Relaxed structures: Cmcm YGe(010) on Fm-3m Al(110)

2 cells of YGe(010) on 3 of Al(110), with [001] along [001]; the film is strained by +0.9% and −1.3% in the plane and +0.3% along its normal. The learned potential PET-MAD placed the film on the substrate, for up to three pairs of terminations. DFT then relaxed up to 6 Å on each side of the interface, with the rest of the substrate held and the rest of the film rigid, and the same atoms of each slab alone.

The interface (27 Al, 12 Ge and 12 Y atoms), relaxed in r2SCAN+rVV10:
51
Lattice="0 3.9777 0 -8.4381 0 0 0 0 40.32" pbc="T T F"
Al -5.626 0.001 6.752
Al -2.813 0.001 6.752
Al 0 0.001 6.752
Al -7.033 1.988 8.071
Al -4.22 1.988 8.071
Al -1.407 1.988 8.071
Al -8.437 3.976 9.543
Al -5.624 3.976 9.543
Al -2.812 3.976 9.543
Al -7.031 1.987 10.913
Al -4.218 1.987 10.913
Al -1.405 1.987 10.913
Al -5.625 0 12.353
Al -2.813 0 12.353
Al 0 0 12.353
Al -7.042 1.989 13.814
Al -4.22 1.989 13.819
Al -1.397 1.989 13.814
Al -5.659 0 15.161
Al -2.782 0 15.16
Al -0.001 0 15.284
Al -7.047 1.989 16.722
Al -4.221 1.989 16.657
Al -1.395 1.99 16.721
Al -5.583 0.001 17.871
Al -2.858 0.001 17.867
Al -0.004 0.001 18.195
Y -6.413 1.989 19.975
Y -2.04 1.989 19.974
Ge -4.226 0.001 20.458
Ge -0.008 0 20.778
Ge -4.227 1.989 22.364
Ge -0.008 1.989 22.521
Y -6.305 0 23.002
Y -2.149 0 23.002
Y -4.227 1.988 25.39
Y -0.008 1.988 25.39
Ge -6.337 3.977 25.966
Ge -2.118 3.977 25.966
Ge -6.337 1.988 27.78
Ge -2.118 1.988 27.78
Y -4.227 3.977 28.357
Y -0.008 3.977 28.357
Y -6.335 1.988 30.739
Y -2.116 1.988 30.739
Ge -4.227 0.001 31.32
Ge -0.008 0.001 31.32
Ge -4.226 1.988 33.181
Ge -0.007 1.988 33.181
Y -6.336 0.002 33.626
Y -2.117 0.002 33.626

The strained slab of Cmcm YGe(010) alone (12 Ge and 12 Y atoms), relaxed in r2SCAN+rVV10:
24
Lattice="0 3.9777 0 -8.4381 0 0 0 0 26.88" pbc="T T F"
Y -6.339 1.983 6.71
Y -2.12 1.983 6.71
Ge -4.23 3.972 7.083
Ge -0.011 3.972 7.083
Ge -4.23 1.983 9.021
Ge -0.011 1.983 9.021
Y -6.339 3.972 9.56
Y -2.12 3.972 9.56
Y -4.23 1.982 11.956
Y -0.011 1.982 11.956
Ge -6.34 3.971 12.533
Ge -2.12 3.971 12.533
Ge -6.34 1.982 14.346
Ge -2.12 1.982 14.346
Y -4.23 3.971 14.923
Y -0.011 3.971 14.923
Y -6.338 1.982 17.306
Y -2.119 1.982 17.306
Ge -4.23 3.973 17.887
Ge -0.011 3.973 17.887
Ge -4.229 1.982 19.747
Ge -0.01 1.982 19.747
Y -6.339 3.974 20.192
Y -2.12 3.974 20.192

The interface (27 Al, 12 Ge and 12 Y atoms), relaxed in r2SCAN+rVV10:
51
Lattice="0 3.9777 0 -8.4381 0 0 0 0 40.96" pbc="T T F"
Al -5.626 0.001 6.81
Al -2.813 0.001 6.81
Al 0 0.001 6.81
Al -7.033 1.988 8.129
Al -4.22 1.988 8.129
Al -1.407 1.988 8.129
Al -8.437 3.976 9.602
Al -5.624 3.976 9.602
Al -2.812 3.976 9.602
Al -7.031 1.987 10.971
Al -4.218 1.987 10.971
Al -1.405 1.987 10.971
Al -5.625 0 12.412
Al -2.813 0 12.412
Al 0 0 12.412
Al -7.01 1.99 13.896
Al -4.241 1.99 13.896
Al -1.406 1.99 13.868
Al -8.418 0.002 15.238
Al -2.833 0.001 15.238
Al -5.625 0.001 15.315
Al -1.407 1.991 16.651
Al -7.053 1.991 16.801
Al -4.198 1.991 16.801
Al -2.779 0.003 18.039
Al -0.034 0.003 18.038
Al -5.626 0.002 18.147
Ge -1.405 0.005 20.246
Y -7.673 1.994 20.43
Y -3.574 1.994 20.431
Ge -5.623 0.005 20.541
Y -1.404 0.006 23.104
Y -5.623 0.006 23.217
Ge -7.747 1.995 23.663
Ge -3.499 1.995 23.663
Ge -7.733 0.006 25.507
Ge -3.514 0.006 25.507
Y -5.623 1.995 26.084
Y -1.404 1.995 26.084
Y -7.733 0.006 28.475
Y -3.514 0.006 28.475
Ge -5.623 1.995 29.051
Ge -1.404 1.995 29.051
Ge -5.622 0.007 30.82
Ge -1.403 0.007 30.82
Y -7.731 1.992 31.45
Y -3.512 1.992 31.45
Y -5.619 0.006 34.048
Y -1.4 0.006 34.048
Ge -7.728 1.994 34.266
Ge -3.508 1.994 34.266

The strained slab of Cmcm YGe(010) alone (12 Ge and 12 Y atoms), relaxed in r2SCAN+rVV10:
24
Lattice="0 3.9777 0 -8.4381 0 0 0 0 28" pbc="T T F"
Ge -5.619 0.01 7.02
Ge -1.399 0.01 7.02
Y -7.729 1.998 7.203
Y -3.51 1.998 7.202
Y -5.621 0.006 9.81
Y -1.402 0.006 9.81
Ge -7.73 1.996 10.463
Ge -3.511 1.996 10.463
Ge -7.731 0.006 12.232
Ge -3.511 0.006 12.232
Y -5.621 1.995 12.809
Y -1.402 1.995 12.809
Y -7.731 0.006 15.2
Y -3.511 0.006 15.2
Ge -5.621 1.995 15.776
Ge -1.402 1.995 15.776
Ge -5.62 0.008 17.545
Ge -1.401 0.008 17.545
Y -7.729 1.993 18.174
Y -3.51 1.993 18.174
Y -5.617 0.006 20.773
Y -1.398 0.006 20.773
Ge -7.726 1.995 20.991
Ge -3.506 1.995 20.991
